Crystal record: Na3Li2RuO4 (C2)

Na3Li2RuO4 was modelled from Li5IrO4 (C2/m; itself a constructed crystal) by replacing Ir by Ru, then replacing 60% of the Li by Na in an ordered pattern.

The geometry is from HSE06 (VASP, 520 eV cutoff) under symmetry constraints. Values from r2SCAN (VASP) and the machine-learned potential SevenNet-0 follow a separate relaxation.

Computing times, on virtual CPUs of a shared Intel Xeon server
Method | k-points | One run
HSE06 (VASP) | 3×3×3 | 7.6 min on 16 CPUs
r2SCAN (VASP) | 6×6×6 | 3.5 min on 6 CPUs
SCAN+rVV10 (VASP) | 6×6×6 | 5.3 min on 4 CPUs
HSE03 (VASP) | 3×3×3 | 5.5 min on 16 CPUs
SevenNet-0 | n/a | under 1 s on 1 CPU
One run is the wall time to compute the 10-atom cell from scratch, at fixed geometry with those k-points, plus any analysis of its bands, orbitals and charges, which differs between methods. Semilocal runs correct the energies, forces and stresses of HSE06 (VASP) and HSE03 (VASP) for a coarse k-mesh, and a single run's time leaves them out.

A machine-learned potential finds that this structure, once disturbed, distorts and gains at least 7 meV per atom. The HSE06 k-mesh is coarse, which can put its gap about 0.05 eV off. Bulk Na3Li2RuO4 was computed with parallel spins. At its relaxed geometry under PBEsol, one antiparallel start ends within 15 meV per magnetic atom, so the true order is left open.

The crystal is monoclinic (C2). Its primitive cell in extended XYZ format, in Å:
10
Lattice="2.657 -4.874 -0.0861 2.657 4.874 -0.0861 -1.5073 0 5.1117" pbc="T T T"
Na 2.657 4.835 -0.086
Na 2.657 -2.038 -0.086
Na 1.903 3.087 2.47
Li 2.657 1.983 -0.086
Li 1.903 -2.757 2.47
O 2.689 -1.454 3.582
O 1.255 1.339 1.229
O 1.118 -1.454 1.358
O 2.552 1.339 3.71
Ru 1.903 -0.008 2.47

At 0 K, SevenNet-0 finds it unstable, with imaginary vibration at the zone centre (down to 159i cm⁻¹).

Method | Band gap (eV) | Formation energy (eV/atom) | Spin moment per atom (μB) | Volume per atom (Å³)
HSE06 | 3.06 | −1.448 | 0.30 | 13.11
r2SCAN | 1.52 | −1.567 | 0.30 | 12.94
SevenNet-0 | n/a | −1.305 | n/a | 13.46

In HSE06 the conduction edge is mainly Ru d. PBEsol in the program VASP disagrees on the band gap, giving 0.61 eV. Local-orbital PBEsol in the program SIESTA disagrees on the band gap, giving 0.68 eV. PBEsol+DMFT in the program w2dynamics has no result, as its self-consistent loop didn't settle.